Relaxed surfaces of InTlCl2 (Fm-3m)

Miller indices refer to the conventional cell with roughly a = 7.6 Å. A slab's termination, or an adsorbate's site, needn't be the most stable one. Unless it was free, the lattice is the bulk crystal's, which may come from another functional.

A (321) slab (22 Cl, 11 In and 11 Tl atoms), relaxed in r2SCAN+rVV10 with the first 12 atoms held:
44
Lattice="9.2672 0 0 3.0891 11.5582 0 0 0 24.5113" pbc="T T F"
In 4.634 2.477 11.245
Cl 3.089 5.366 11.245
Tl 10.812 8.256 11.245
Cl 9.267 11.145 11.245
Cl 1.545 2.064 12.256
In 9.267 4.954 12.256
Cl 7.723 7.843 12.256
Tl 6.178 10.733 12.256
Tl 7.723 1.651 13.267
Cl 6.178 4.541 13.267
In 4.634 7.43 13.267
Cl 3.089 10.32 13.267
In 7.548 5.222 6.609
Tl 4.567 10.898 6.601
Cl 9.139 1.711 7.202
Cl 5.966 7.64 7.217
Cl 5.414 3.911 7.797
Cl 11.549 9.59 7.952
In 3.352 6.967 8.229
Tl 6.418 1.071 8.281
Cl 9.022 6.03 9.018
Cl 2.944 0.204 9.077
Tl 1.488 3.317 9.155
In 7.621 8.974 9.205
In 3.191 11.437 10.225
Tl 6.204 5.582 10.27
Cl 7.791 2.809 10.425
Cl 4.698 8.525 10.457
Cl 4.569 1.382 14.055
Cl 10.744 7.098 14.086
Tl 3.064 4.325 14.241
In 9.166 10.028 14.286
In 1.646 0.933 15.306
Tl 7.78 6.59 15.357
Cl 6.323 9.703 15.435
Cl 9.512 3.877 15.494
Tl 2.849 8.836 16.23
In 5.915 2.94 16.282
Cl 6.985 0.317 16.559
Cl 3.853 5.996 16.715
Cl 3.301 2.267 17.295
Cl 9.396 8.196 17.309
In 1.719 4.685 17.902
Tl 7.79 10.567 17.911

A (210) slab (14 Cl, 7 In and 7 Tl atoms), relaxed in r2SCAN+rVV10 with the first 10 atoms held:
28
Lattice="7.5666 0 0 -3.7833 8.4597 0 0 0 26.2436" pbc="T T F"
In 0 6.768 11.43
Tl 3.783 6.768 11.43
Cl -1.892 4.23 12.276
Cl 1.892 4.23 12.276
In 0 1.692 13.122
Tl 3.783 1.692 13.122
Cl -1.892 7.614 13.968
Cl 1.892 7.614 13.968
Tl 0 5.076 14.814
In 3.783 5.076 14.814
Cl 4.965 1.919 7.257
Tl -0.891 8.031 7.711
In 6.99 0.337 8.102
Cl 1.737 6.571 8.709
Cl -1.709 5.478 9.038
In 4.175 3.345 9.552
Tl 0.786 3.515 9.576
Cl 2.105 0.634 10.48
Cl 5.932 1.187 10.547
Cl 1.635 2.197 15.696
Cl 5.461 2.75 15.764
In 3.391 0.039 16.692
Tl 2.998 8.328 16.667
Cl -2.074 6.366 17.206
Cl 2.047 5.272 17.534
In 0.577 3.047 18.142
Tl 4.674 3.813 18.533
Cl 2.602 1.465 18.987

A (100) slab (16 Cl, 8 In and 8 Tl atoms), relaxed in r2SCAN+rVV10 with the first 12 atoms held:
32
Lattice="7.5666 0 0 0 7.5666 0 0 0 29.5332" pbc="T T F"
Cl 1.892 1.892 12.875
Cl 5.675 1.892 12.875
Cl 1.892 5.675 12.875
Cl 5.675 5.675 12.875
In 0 0 14.767
Tl 3.783 0 14.767
Tl 0 3.783 14.767
In 3.783 3.783 14.767
Cl 1.892 1.892 16.658
Cl 5.675 1.892 16.658
Cl 1.892 5.675 16.658
Cl 5.675 5.675 16.658
Tl 3.783 0 7.538
In 0 0 7.567
Cl 1.838 1.809 8.999
Cl 5.728 1.809 8.999
Cl 1.838 5.758 8.999
Cl 5.728 5.758 8.999
In 0 3.783 10.419
Tl 3.783 3.783 10.767
Tl 0 0 11.193
In 3.783 0 11.27
In 0 3.783 18.263
Tl 3.783 3.783 18.34
Tl 0 0 18.766
In 3.783 0 19.114
Cl 1.945 1.975 20.534
Cl 5.622 1.975 20.534
Cl 1.945 5.592 20.534
Cl 5.622 5.592 20.534
Tl 0 3.783 21.996
In 3.783 3.783 21.966

A (111) slab (16 Cl, 8 In and 8 Tl atoms), relaxed in r2SCAN+rVV10 with the first 18 atoms held:
32
Lattice="5.3504 0 0 0 9.2672 0 0 0 31.8743" pbc="T T F"
In 0 3.089 11.569
In 2.675 7.723 11.569
Cl 2.675 1.545 12.661
Cl 0 6.178 12.661
Tl 0 0 13.753
Tl 2.675 4.634 13.753
Cl 0 3.089 14.845
Cl 2.675 7.723 14.845
In 2.675 1.545 15.937
In 0 6.178 15.937
Cl 0 0 17.029
Cl 2.675 4.634 17.029
Tl 0 3.089 18.121
Tl 2.675 7.723 18.121
Cl 2.675 1.545 19.214
Cl 0 6.178 19.214
In 0 0 20.306
In 2.675 4.634 20.306
In 0 9.2 7.654
Cl 0 2.94 8.312
Cl 2.675 7.886 8.379
Tl 0 5.899 9.275
Tl 2.675 1.797 9.443
Cl 2.675 4.695 10.514
Cl 0 9.238 10.466
Cl 0 3.028 21.361
Cl 2.675 7.751 21.408
Tl 0 5.925 22.431
Tl 2.675 1.823 22.599
Cl 0 9.104 23.496
Cl 2.675 4.782 23.563
In 2.675 7.789 24.22

A (331) slab (28 Cl, 14 In and 14 Tl atoms), relaxed in r2SCAN+rVV10 with the first 22 atoms held:
56
Lattice="10.7008 0 0 2.6752 11.6609 0 0 0 26.5513" pbc="T T F"
Cl 2.675 6.751 11.106
Cl 8.026 6.751 11.106
Tl 5.35 4.91 11.54
Tl 10.701 4.91 11.54
Cl 2.675 3.069 11.974
Cl 8.026 3.069 11.974
In 5.35 1.227 12.408
In 10.701 1.227 12.408
Cl 5.35 11.047 12.842
Cl 10.701 11.047 12.842
Tl 2.675 9.206 13.276
Tl 8.026 9.206 13.276
Cl 5.35 7.365 13.71
Cl 10.701 7.365 13.71
In 2.675 5.524 14.144
In 8.026 5.524 14.144
Cl 5.35 3.682 14.578
Cl 10.701 3.682 14.578
Tl 2.675 1.841 15.012
Tl 8.026 1.841 15.012
Cl 0 0 15.446
Cl 5.35 0 15.446
In 13.256 11.329 7.529
Cl 4.697 9.539 7.659
Cl 11.028 9.57 7.709
Tl 2.504 7.241 7.997
Tl 8.209 8.282 7.979
Cl 10.302 6.069 8.482
Cl 5.572 6.159 8.613
In 8.027 4.467 9.031
In 2.67 3.877 9.199
Cl 5.11 2.356 9.474
Cl 10.917 2.384 9.499
Tl 7.869 0.76 9.753
Tl 2.778 0.155 9.87
Cl 8.181 10.376 10.183
Cl 2.528 10.521 10.307
In 5.309 8.349 10.444
In 10.764 8.668 10.704
In 10.637 9.744 15.848
In 5.392 10.063 16.108
Cl 8.173 7.891 16.245
Cl 2.52 8.036 16.369
Tl 5.248 6.597 16.681
Tl 10.858 5.991 16.798
Cl 2.916 4.395 17.078
Cl 7.81 4.367 17.052
In 5.356 2.874 17.352
In 10.699 2.284 17.52
Cl 2.453 0.592 17.938
Cl 8.425 0.682 18.069
Tl 2.492 10.129 18.572
Tl 8.197 11.171 18.554
Cl 10.373 8.842 18.842
Cl 6.004 8.873 18.893
In 8.145 7.083 19.022

A (311) slab (28 Cl, 14 In and 14 Tl atoms), relaxed in r2SCAN+rVV10 with the first 26 atoms held:
56
Lattice="9.2672 0 0 3.0891 10.2452 0 0 0 30.3699" pbc="T T F"
In 1.545 2.328 11.763
In 3.089 7.451 11.763
Cl 7.723 3.26 12.333
Cl 9.267 8.382 12.333
Tl 4.634 4.191 12.904
Tl 6.178 9.314 12.904
Cl 0 0 13.474
Cl 1.545 5.123 13.474
In 6.178 0.931 14.044
In 7.723 6.054 14.044
Cl 3.089 1.863 14.615
Cl 4.634 6.985 14.615
Tl 9.267 2.794 15.185
Tl 10.812 7.917 15.185
Cl 6.178 3.726 15.755
Cl 7.723 8.848 15.755
In 3.089 4.657 16.326
In 4.634 9.78 16.326
Cl 7.723 0.466 16.896
Cl 9.267 5.588 16.896
Tl 4.634 1.397 17.466
Tl 6.178 6.52 17.466
Cl 1.545 2.328 18.037
Cl 3.089 7.451 18.037
In 7.723 3.26 18.607
In 9.267 8.382 18.607
In 8.926 0.119 7.412
Cl 6.317 0.925 7.708
Cl 7.696 6.069 7.898
Tl 3.29 1.792 8.62
Tl 4.718 6.914 8.62
Cl 9.279 2.684 8.891
Cl 10.801 8.023 8.911
In 8.056 8.627 9.128
In 6.633 3.68 9.181
Cl 3.139 4.61 9.976
Cl 4.544 9.803 10
Tl 9.488 5.522 10.496
Tl 7.605 0.488 10.811
Cl 4.569 1.399 11.242
Cl 6.158 6.551 11.22
Cl 4.698 4.19 19.128
Cl 6.198 9.282 19.15
Tl 1.662 5.1 19.559
Tl 9.046 0.066 19.874
Cl 6.128 0.978 20.393
Cl 7.812 6.03 20.37
In 2.634 1.908 21.189
In 4.3 7.206 21.242
Cl 9.255 2.905 21.479
Cl 10.822 7.81 21.459
Tl 5.977 3.796 21.749
Tl 7.639 8.919 21.75
Cl 4.661 9.765 22.472
Cl 2.95 4.663 22.662
In 9.608 5.469 22.958

A (211) slab (14 Cl, 7 In and 7 Tl atoms), relaxed in r2SCAN+rVV10 with the first 12 atoms held:
28
Lattice="5.3504 0 0 0 13.1057 0 0 0 23.6672" pbc="T T F"
Cl 2.675 1.092 10.289
In 2.675 4.369 10.289
Cl 2.675 7.645 10.289
Tl 2.675 10.921 10.289
In 0 0 11.834
Cl 0 3.276 11.834
Tl 0 6.553 11.834
Cl 0 9.829 11.834
Tl 2.675 2.184 13.378
Cl 2.675 5.461 13.378
In 2.675 8.737 13.378
Cl 2.675 12.014 13.378
Cl 2.675 3.457 7.334
Cl 2.675 10.032 7.257
Tl 2.675 6.45 7.397
In 2.675 12.897 7.368
Tl 0 2.46 8.586
In 0 9.075 8.573
Cl 0 5.567 8.722
Cl 0 12.092 8.667
Cl 0 7.539 14.945
Cl 0 1.014 15
In 0 4.031 15.094
Tl 0 10.646 15.081
In 2.675 0.209 16.299
Tl 2.675 6.656 16.27
Cl 2.675 9.648 16.333
Cl 2.675 3.074 16.411

A (110) slab (12 Cl, 6 In and 6 Tl atoms), relaxed in r2SCAN+rVV10 with the first 8 atoms held:
24
Lattice="5.3504 0 0 0 7.5666 0 0 0 27.776" pbc="T T F"
In 0 0 12.55
Cl 2.675 1.892 12.55
Tl 0 3.783 12.55
Cl 2.675 5.675 12.55
Tl 2.675 0 15.226
Cl 0 1.892 15.226
In 2.675 3.783 15.226
Cl 0 5.675 15.226
Tl 0 3.783 7.116
In 0 0 7.304
Cl 2.675 1.914 7.28
Cl 2.675 5.653 7.28
Cl 0 1.875 9.719
In 2.675 3.783 9.68
Cl 0 5.692 9.719
Tl 2.675 0 9.901
Tl 0 3.783 17.875
In 0 0 18.096
Cl 2.675 1.909 18.057
Cl 2.675 5.658 18.057
Cl 0 1.87 20.496
In 2.675 3.783 20.472
Cl 0 5.697 20.496
Tl 2.675 0 20.66
